Relaxed structures from a DFT study of these cases:
- a single Cu adatom on bare TiC(100)
- a 2-atom Cu cluster on bare TiC(100)
- a 3-atom Cu cluster on bare TiC(100)
- a 4-atom Cu cluster on bare TiC(100)
- a 5-atom Cu cluster on bare TiC(100)
- a 6-atom Cu cluster on bare TiC(100)

They can include metastable forms and reference structures, such as a clean host or a free molecule. Learned potentials proposed many of the starting structures, and made any amorphous part.

A slab (C52Cu6Ti52), relaxed in r2SCAN+rVV10 with the first 52 atoms held:
110
Lattice="11.0156 0 0 0 11.0156 0 0 0 25" pbc="T T F"
C 0 0 2
Ti 2.118 0.424 2
C 4.237 0.847 2
Ti 6.355 1.271 2
C 8.474 1.695 2
Ti 10.592 2.118 2
C 1.695 2.542 2
Ti 3.813 2.966 2
C 5.932 3.389 2
Ti 8.05 3.813 2
C 10.168 4.237 2
Ti 1.271 4.66 2
C 3.389 5.084 2
Ti 5.508 5.508 2
C 7.626 5.932 2
Ti 9.745 6.355 2
C 0.847 6.779 2
Ti 2.966 7.202 2
C 5.084 7.626 2
Ti 7.202 8.05 2
C 9.321 8.474 2
Ti 0.424 8.897 2
C 2.542 9.321 2
Ti 4.66 9.745 2
C 6.779 10.168 2
Ti 8.897 10.592 2
Ti 0 0 4.16
C 2.118 0.424 4.16
Ti 4.237 0.847 4.16
C 6.355 1.271 4.16
Ti 8.474 1.695 4.16
C 10.592 2.118 4.16
Ti 1.695 2.542 4.16
C 3.813 2.966 4.16
Ti 5.932 3.389 4.16
C 8.05 3.813 4.16
Ti 10.168 4.237 4.16
C 1.271 4.66 4.16
Ti 3.389 5.084 4.16
C 5.508 5.508 4.16
Ti 7.626 5.932 4.16
C 9.745 6.355 4.16
Ti 0.847 6.779 4.16
C 2.966 7.202 4.16
Ti 5.084 7.626 4.16
C 7.202 8.05 4.16
Ti 9.321 8.474 4.16
C 0.424 8.897 4.16
Ti 2.542 9.321 4.16
C 4.66 9.745 4.16
Ti 6.779 10.168 4.16
C 8.897 10.592 4.16
Ti 2.12 0.411 6.294
C 4.239 0.84 6.323
Ti 6.363 1.264 6.287
C 8.475 1.694 6.327
Ti 10.583 2.116 6.298
C 1.69 2.538 6.317
Ti 3.826 2.969 6.304
C 5.935 3.393 6.333
Ti 8.048 3.815 6.298
C 10.168 4.237 6.335
Ti 1.263 4.673 6.297
C 3.392 5.091 6.32
Ti 5.51 5.511 6.302
C 7.622 5.934 6.327
Ti 9.74 6.362 6.292
C 0.843 6.782 6.323
Ti 2.966 7.207 6.289
C 5.088 7.626 6.325
Ti 7.203 8.049 6.293
C 9.319 8.472 6.317
Ti 0.42 8.896 6.29
C 2.543 9.321 6.322
Ti 4.665 9.743 6.289
C 6.782 10.169 6.317
Ti 8.894 10.589 6.293
C 11.014 11.014 6.333
Ti 1.702 2.534 8.338
Ti 4.274 0.818 8.39
Ti 8.457 1.685 8.402
Ti 5.965 3.367 8.407
Ti 10.132 4.268 8.407
Ti 3.375 5.134 8.388
Ti 7.636 5.947 8.403
Ti 0.834 6.814 8.396
Ti 5.093 7.654 8.399
Ti 9.312 8.473 8.395
Ti 2.549 9.3 8.393
Ti 6.787 10.161 8.395
Ti 10.988 10.976 8.402
C 2.129 0.375 8.522
C 6.363 1.266 8.503
C 10.553 2.11 8.547
C 3.831 2.922 8.462
C 8.047 3.817 8.501
C 1.255 4.698 8.507
C 9.735 6.363 8.508
C 2.963 7.221 8.49
C 7.208 8.061 8.501
C 0.415 8.893 8.501
C 4.676 9.736 8.499
C 8.895 10.582 8.502
C 5.532 5.538 8.571
Cu 2.109 0.951 10.352
Cu 0.119 2.317 10.38
Cu 3.64 3.147 10.363
Cu 1.637 4.439 10.363
Cu 4.897 5.163 10.384
Cu 1.931 2.728 11.948

A slab (C52Cu6Ti52), relaxed in r2SCAN+rVV10 with the first 52 atoms held:
110
Lattice="11.0156 0 0 0 11.0156 0 0 0 25" pbc="T T F"
C 0 0 2
Ti 2.118 0.424 2
C 4.237 0.847 2
Ti 6.355 1.271 2
C 8.474 1.695 2
Ti 10.592 2.118 2
C 1.695 2.542 2
Ti 3.813 2.966 2
C 5.932 3.389 2
Ti 8.05 3.813 2
C 10.168 4.237 2
Ti 1.271 4.66 2
C 3.389 5.084 2
Ti 5.508 5.508 2
C 7.626 5.932 2
Ti 9.745 6.355 2
C 0.847 6.779 2
Ti 2.966 7.202 2
C 5.084 7.626 2
Ti 7.202 8.05 2
C 9.321 8.474 2
Ti 0.424 8.897 2
C 2.542 9.321 2
Ti 4.66 9.745 2
C 6.779 10.168 2
Ti 8.897 10.592 2
Ti 0 0 4.16
C 2.118 0.424 4.16
Ti 4.237 0.847 4.16
C 6.355 1.271 4.16
Ti 8.474 1.695 4.16
C 10.592 2.118 4.16
Ti 1.695 2.542 4.16
C 3.813 2.966 4.16
Ti 5.932 3.389 4.16
C 8.05 3.813 4.16
Ti 10.168 4.237 4.16
C 1.271 4.66 4.16
Ti 3.389 5.084 4.16
C 5.508 5.508 4.16
Ti 7.626 5.932 4.16
C 9.745 6.355 4.16
Ti 0.847 6.779 4.16
C 2.966 7.202 4.16
Ti 5.084 7.626 4.16
C 7.202 8.05 4.16
Ti 9.321 8.474 4.16
C 0.424 8.897 4.16
Ti 2.542 9.321 4.16
C 4.66 9.745 4.16
Ti 6.779 10.168 4.16
C 8.897 10.592 4.16
C 0.002 0.007 6.319
Ti 2.12 0.427 6.301
C 4.232 0.849 6.327
Ti 6.35 1.278 6.292
C 8.469 1.698 6.323
Ti 10.593 2.123 6.289
C 1.698 2.541 6.325
Ti 3.813 2.965 6.294
C 5.93 3.388 6.317
Ti 8.046 3.812 6.291
C 10.169 4.237 6.322
Ti 1.276 4.659 6.29
C 3.392 5.085 6.317
Ti 5.505 5.505 6.293
C 7.625 5.93 6.334
Ti 9.746 6.343 6.294
C 0.85 6.771 6.324
Ti 2.973 7.196 6.288
C 5.086 7.625 6.327
Ti 7.194 8.048 6.298
C 9.316 8.47 6.318
Ti 0.436 8.9 6.306
C 2.545 9.325 6.333
Ti 4.658 9.746 6.298
C 6.778 10.168 6.336
Ti 8.888 10.605 6.298
Ti 9.327 8.466 8.338
Ti 11.001 0.051 8.386
Ti 4.247 0.862 8.403
Ti 8.46 1.73 8.396
Ti 1.704 2.57 8.4
Ti 5.922 3.389 8.394
Ti 10.175 4.216 8.392
Ti 3.398 5.076 8.394
Ti 7.598 5.891 8.402
Ti 0.885 6.749 8.391
Ti 5.068 7.617 8.401
Ti 2.576 9.299 8.406
Ti 6.742 10.199 8.406
C 6.345 1.279 8.507
C 10.589 2.137 8.489
C 3.819 2.978 8.5
C 8.041 3.809 8.5
C 1.287 4.652 8.498
C 5.506 5.498 8.501
C 9.755 6.306 8.522
C 2.974 7.198 8.502
C 7.163 8.042 8.548
C 0.442 8.854 8.462
C 4.657 9.749 8.5
C 8.881 10.629 8.508
C 2.143 0.454 8.574
Cu 1.497 0.08 10.383
Cu 9.733 6.88 10.352
Cu 7.745 8.244 10.38
Cu 0.247 9.073 10.362
Cu 9.273 10.377 10.364
Cu 9.552 8.66 11.947

A slab (C52Cu6Ti52), relaxed in RPBE with the first 52 atoms held:
110
Lattice="11.0156 0 0 0 11.0156 0 0 0 25" pbc="T T F"
C 0 0 2
Ti 2.118 0.424 2
C 4.237 0.847 2
Ti 6.355 1.271 2
C 8.474 1.695 2
Ti 10.592 2.118 2
C 1.695 2.542 2
Ti 3.813 2.966 2
C 5.932 3.389 2
Ti 8.05 3.813 2
C 10.168 4.237 2
Ti 1.271 4.66 2
C 3.389 5.084 2
Ti 5.508 5.508 2
C 7.626 5.932 2
Ti 9.745 6.355 2
C 0.847 6.779 2
Ti 2.966 7.202 2
C 5.084 7.626 2
Ti 7.202 8.05 2
C 9.321 8.474 2
Ti 0.424 8.897 2
C 2.542 9.321 2
Ti 4.66 9.745 2
C 6.779 10.168 2
Ti 8.897 10.592 2
Ti 0 0 4.16
C 2.118 0.424 4.16
Ti 4.237 0.847 4.16
C 6.355 1.271 4.16
Ti 8.474 1.695 4.16
C 10.592 2.118 4.16
Ti 1.695 2.542 4.16
C 3.813 2.966 4.16
Ti 5.932 3.389 4.16
C 8.05 3.813 4.16
Ti 10.168 4.237 4.16
C 1.271 4.66 4.16
Ti 3.389 5.084 4.16
C 5.508 5.508 4.16
Ti 7.626 5.932 4.16
C 9.745 6.355 4.16
Ti 0.847 6.779 4.16
C 2.966 7.202 4.16
Ti 5.084 7.626 4.16
C 7.202 8.05 4.16
Ti 9.321 8.474 4.16
C 0.424 8.897 4.16
Ti 2.542 9.321 4.16
C 4.66 9.745 4.16
Ti 6.779 10.168 4.16
C 8.897 10.592 4.16
C -0.001 0.002 6.348
Ti 2.111 0.429 6.309
Ti 6.355 1.274 6.326
Ti 10.595 2.12 6.314
C 1.691 2.541 6.341
Ti 3.811 2.966 6.316
Ti 8.053 3.813 6.316
C 10.172 4.238 6.341
Ti 1.268 4.659 6.313
Ti 5.508 5.505 6.326
Ti 9.752 6.349 6.309
C 0.848 6.777 6.348
Ti 2.963 7.2 6.326
Ti 7.208 8.046 6.332
Ti 0.424 8.897 6.314
Ti 4.655 9.748 6.332
Ti 8.9 10.594 6.326
C 4.236 0.852 6.356
C 8.474 1.695 6.361
C 5.931 3.389 6.357
C 3.389 5.084 6.361
C 7.627 5.927 6.356
C 5.081 7.622 6.353
C 9.324 8.474 6.355
C 2.539 9.321 6.355
C 6.782 10.173 6.353
Ti 0.014 0.009 8.447
Ti 4.195 0.875 8.449
Ti 1.684 2.545 8.442
Ti 10.179 4.234 8.442
Ti 7.668 5.904 8.449
Ti 0.833 6.77 8.447
Ti 5.079 7.621 8.442
Ti 9.361 8.448 8.446
Ti 2.502 9.346 8.446
Ti 6.784 10.174 8.442
Ti 8.505 1.732 8.454
Ti 5.931 3.389 8.454
Ti 3.358 5.047 8.454
C 2.108 0.433 8.569
C 6.347 1.318 8.622
C 10.597 2.129 8.567
C 3.791 2.967 8.563
C 8.072 3.812 8.563
C 1.266 4.65 8.568
C 5.516 5.461 8.622
C 9.755 6.346 8.569
C 2.914 7.19 8.614
C 7.239 8.026 8.559
C 0.424 8.897 8.562
C 4.625 9.769 8.559
C 8.949 10.605 8.614
Cu 6.321 0.657 10.496
Cu 5.542 6.123 10.497
Cu 3.504 7.463 10.49
Cu 6.934 8.239 10.504
Cu 4.932 9.553 10.505
Cu 8.358 10.331 10.49

A slab (C52Cu6Ti52), relaxed in PBEsol with the first 52 atoms held:
110
Lattice="11.0156 0 0 0 11.0156 0 0 0 25" pbc="T T F"
C 0 0 2
Ti 2.118 0.424 2
C 4.237 0.847 2
Ti 6.355 1.271 2
C 8.474 1.695 2
Ti 10.592 2.118 2
C 1.695 2.542 2
Ti 3.813 2.966 2
C 5.932 3.389 2
Ti 8.05 3.813 2
C 10.168 4.237 2
Ti 1.271 4.66 2
C 3.389 5.084 2
Ti 5.508 5.508 2
C 7.626 5.932 2
Ti 9.745 6.355 2
C 0.847 6.779 2
Ti 2.966 7.202 2
C 5.084 7.626 2
Ti 7.202 8.05 2
C 9.321 8.474 2
Ti 0.424 8.897 2
C 2.542 9.321 2
Ti 4.66 9.745 2
C 6.779 10.168 2
Ti 8.897 10.592 2
Ti 0 0 4.16
C 2.118 0.424 4.16
Ti 4.237 0.847 4.16
C 6.355 1.271 4.16
Ti 8.474 1.695 4.16
C 10.592 2.118 4.16
Ti 1.695 2.542 4.16
C 3.813 2.966 4.16
Ti 5.932 3.389 4.16
C 8.05 3.813 4.16
Ti 10.168 4.237 4.16
C 1.271 4.66 4.16
Ti 3.389 5.084 4.16
C 5.508 5.508 4.16
Ti 7.626 5.932 4.16
C 9.745 6.355 4.16
Ti 0.847 6.779 4.16
C 2.966 7.202 4.16
Ti 5.084 7.626 4.16
C 7.202 8.05 4.16
Ti 9.321 8.474 4.16
C 0.424 8.897 4.16
Ti 2.542 9.321 4.16
C 4.66 9.745 4.16
Ti 6.779 10.168 4.16
C 8.897 10.592 4.16
C -0.001 0.002 6.295
Ti 2.109 0.431 6.265
C 4.234 0.854 6.301
Ti 6.354 1.276 6.281
C 8.474 1.695 6.308
Ti 10.595 2.12 6.269
C 1.691 2.542 6.289
Ti 3.81 2.967 6.271
C 5.932 3.389 6.304
Ti 8.053 3.812 6.271
C 10.172 4.237 6.289
Ti 1.268 4.659 6.269
C 3.389 5.084 6.308
Ti 5.509 5.502 6.281
C 7.629 5.925 6.301
Ti 9.754 6.348 6.265
C 0.848 6.777 6.295
Ti 2.96 7.2 6.28
C 5.081 7.622 6.285
Ti 7.212 8.043 6.277
C 9.327 8.473 6.3
Ti 0.424 8.897 6.269
C 2.536 9.322 6.3
Ti 4.651 9.751 6.277
C 6.782 10.173 6.286
Ti 8.903 10.594 6.28
Ti 1.684 2.546 8.348
Ti 10.179 4.233 8.348
Ti 5.083 7.628 8.318
Ti 6.779 10.167 8.318
Ti 0.014 0.009 8.354
Ti 4.194 0.876 8.355
Ti 8.503 1.729 8.363
Ti 5.931 3.389 8.362
Ti 3.36 5.05 8.363
Ti 7.669 5.903 8.355
Ti 0.834 6.77 8.354
C 7.244 8.022 8.438
Ti 9.362 8.447 8.353
Ti 2.501 9.348 8.353
C 4.619 9.773 8.439
C 2.108 0.434 8.463
C 6.344 1.32 8.506
C 10.596 2.128 8.462
C 3.791 2.968 8.46
C 8.072 3.811 8.46
C 1.267 4.651 8.462
C 5.519 5.459 8.506
C 9.755 6.345 8.463
C 2.91 7.191 8.5
C 0.424 8.897 8.458
C 8.953 10.603 8.5
Cu 6.311 0.595 10.299
Cu 5.552 6.185 10.299
Cu 3.559 7.496 10.294
Cu 6.909 8.255 10.315
Cu 4.958 9.537 10.316
Cu 8.303 10.298 10.294

A slab (C52Cu6Ti52), relaxed in RPBE with the first 52 atoms held:
110
Lattice="11.0156 0 0 0 11.0156 0 0 0 25" pbc="T T F"
C 0 0 2
Ti 2.118 0.424 2
C 4.237 0.847 2
Ti 6.355 1.271 2
C 8.474 1.695 2
Ti 10.592 2.118 2
C 1.695 2.542 2
Ti 3.813 2.966 2
C 5.932 3.389 2
Ti 8.05 3.813 2
C 10.168 4.237 2
Ti 1.271 4.66 2
C 3.389 5.084 2
Ti 5.508 5.508 2
C 7.626 5.932 2
Ti 9.745 6.355 2
C 0.847 6.779 2
Ti 2.966 7.202 2
C 5.084 7.626 2
Ti 7.202 8.05 2
C 9.321 8.474 2
Ti 0.424 8.897 2
C 2.542 9.321 2
Ti 4.66 9.745 2
C 6.779 10.168 2
Ti 8.897 10.592 2
Ti 0 0 4.16
C 2.118 0.424 4.16
Ti 4.237 0.847 4.16
C 6.355 1.271 4.16
Ti 8.474 1.695 4.16
C 10.592 2.118 4.16
Ti 1.695 2.542 4.16
C 3.813 2.966 4.16
Ti 5.932 3.389 4.16
C 8.05 3.813 4.16
Ti 10.168 4.237 4.16
C 1.271 4.66 4.16
Ti 3.389 5.084 4.16
C 5.508 5.508 4.16
Ti 7.626 5.932 4.16
C 9.745 6.355 4.16
Ti 0.847 6.779 4.16
C 2.966 7.202 4.16
Ti 5.084 7.626 4.16
C 7.202 8.05 4.16
Ti 9.321 8.474 4.16
C 0.424 8.897 4.16
Ti 2.542 9.321 4.16
C 4.66 9.745 4.16
Ti 6.779 10.168 4.16
C 8.897 10.592 4.16
Ti 2.12 0.427 6.324
Ti 6.351 1.277 6.316
Ti 10.593 2.121 6.315
Ti 3.814 2.965 6.317
C 5.93 3.388 6.343
Ti 8.046 3.812 6.314
C 10.169 4.237 6.348
Ti 1.275 4.659 6.314
C 3.392 5.085 6.344
Ti 5.505 5.505 6.317
Ti 9.745 6.344 6.32
Ti 2.971 7.197 6.312
Ti 7.195 8.048 6.323
Ti 0.434 8.9 6.335
Ti 4.659 9.747 6.322
Ti 8.891 10.603 6.326
C 0.003 0.005 6.353
C 4.233 0.849 6.353
C 8.47 1.696 6.352
C 1.698 2.541 6.352
C 7.625 5.931 6.362
C 0.849 6.773 6.354
C 5.086 7.626 6.354
C 9.316 8.47 6.354
C 2.544 9.325 6.362
C 6.779 10.168 6.365
Ti 8.461 1.729 8.448
Ti 5.923 3.39 8.446
Ti 10.175 4.215 8.443
Ti 3.397 5.077 8.445
Ti 0.882 6.75 8.447
Ti 9.324 8.463 8.408
Ti 11.007 0.045 8.453
Ti 4.248 0.863 8.454
Ti 1.704 2.569 8.451
Ti 7.598 5.893 8.455
Ti 5.066 7.617 8.453
C 0.442 8.859 8.539
Ti 2.575 9.302 8.461
Ti 6.744 10.198 8.462
C 6.345 1.281 8.575
C 10.59 2.139 8.556
C 3.819 2.977 8.567
C 8.04 3.809 8.567
C 1.287 4.652 8.565
C 5.504 5.497 8.568
C 9.753 6.308 8.598
C 2.974 7.197 8.571
C 7.163 8.041 8.623
C 4.658 9.749 8.567
C 8.882 10.628 8.589
C 2.144 0.453 8.651
Cu 1.515 0.13 10.522
Cu 9.739 6.834 10.483
Cu 7.697 8.239 10.511
Cu 0.273 9.049 10.49
Cu 9.261 10.407 10.496
Cu 9.537 8.647 12.153

A slab (C52Cu6Ti52), relaxed in PBEsol with the first 52 atoms held:
110
Lattice="11.0156 0 0 0 11.0156 0 0 0 25" pbc="T T F"
C 0 0 2
Ti 2.118 0.424 2
C 4.237 0.847 2
Ti 6.355 1.271 2
C 8.474 1.695 2
Ti 10.592 2.118 2
C 1.695 2.542 2
Ti 3.813 2.966 2
C 5.932 3.389 2
Ti 8.05 3.813 2
C 10.168 4.237 2
Ti 1.271 4.66 2
C 3.389 5.084 2
Ti 5.508 5.508 2
C 7.626 5.932 2
Ti 9.745 6.355 2
C 0.847 6.779 2
Ti 2.966 7.202 2
C 5.084 7.626 2
Ti 7.202 8.05 2
C 9.321 8.474 2
Ti 0.424 8.897 2
C 2.542 9.321 2
Ti 4.66 9.745 2
C 6.779 10.168 2
Ti 8.897 10.592 2
Ti 0 0 4.16
C 2.118 0.424 4.16
Ti 4.237 0.847 4.16
C 6.355 1.271 4.16
Ti 8.474 1.695 4.16
C 10.592 2.118 4.16
Ti 1.695 2.542 4.16
C 3.813 2.966 4.16
Ti 5.932 3.389 4.16
C 8.05 3.813 4.16
Ti 10.168 4.237 4.16
C 1.271 4.66 4.16
Ti 3.389 5.084 4.16
C 5.508 5.508 4.16
Ti 7.626 5.932 4.16
C 9.745 6.355 4.16
Ti 0.847 6.779 4.16
C 2.966 7.202 4.16
Ti 5.084 7.626 4.16
C 7.202 8.05 4.16
Ti 9.321 8.474 4.16
C 0.424 8.897 4.16
Ti 2.542 9.321 4.16
C 4.66 9.745 4.16
Ti 6.779 10.168 4.16
C 8.897 10.592 4.16
C 0.002 0.007 6.293
Ti 2.122 0.427 6.281
C 4.233 0.85 6.299
Ti 6.351 1.278 6.27
C 8.469 1.698 6.297
Ti 10.593 2.124 6.267
C 1.698 2.542 6.299
Ti 3.814 2.965 6.271
C 5.93 3.388 6.29
Ti 8.046 3.812 6.269
C 10.169 4.237 6.295
Ti 1.275 4.658 6.268
C 3.392 5.085 6.291
Ti 5.505 5.505 6.271
C 7.624 5.93 6.308
Ti 9.746 6.342 6.274
C 0.85 6.771 6.299
Ti 2.972 7.196 6.267
C 5.085 7.625 6.3
Ti 7.193 8.048 6.278
C 9.316 8.47 6.289
Ti 0.437 8.9 6.281
C 2.546 9.324 6.307
Ti 4.659 9.747 6.275
C 6.777 10.169 6.309
Ti 8.888 10.605 6.276
Ti 11 0.048 8.343
Ti 5.923 3.39 8.35
Ti 10.175 4.215 8.349
Ti 3.397 5.076 8.349
Ti 9.328 8.467 8.297
Ti 4.249 0.862 8.358
Ti 8.461 1.73 8.353
Ti 1.704 2.568 8.357
Ti 7.599 5.894 8.362
Ti 0.883 6.75 8.352
Ti 5.066 7.617 8.357
C 0.446 8.854 8.42
Ti 2.576 9.299 8.365
Ti 6.744 10.198 8.366
C 2.147 0.455 8.528
C 6.345 1.282 8.467
C 10.589 2.139 8.453
C 3.819 2.977 8.462
C 8.04 3.81 8.461
C 1.287 4.651 8.46
C 5.504 5.497 8.463
C 9.755 6.303 8.477
C 2.974 7.196 8.463
C 7.159 8.041 8.502
C 4.657 9.749 8.462
C 8.877 10.633 8.462
Cu 1.503 0.071 10.319
Cu 9.742 6.881 10.29
Cu 7.744 8.25 10.317
Cu 0.248 9.064 10.304
Cu 9.27 10.374 10.302
Cu 9.546 8.655 11.885
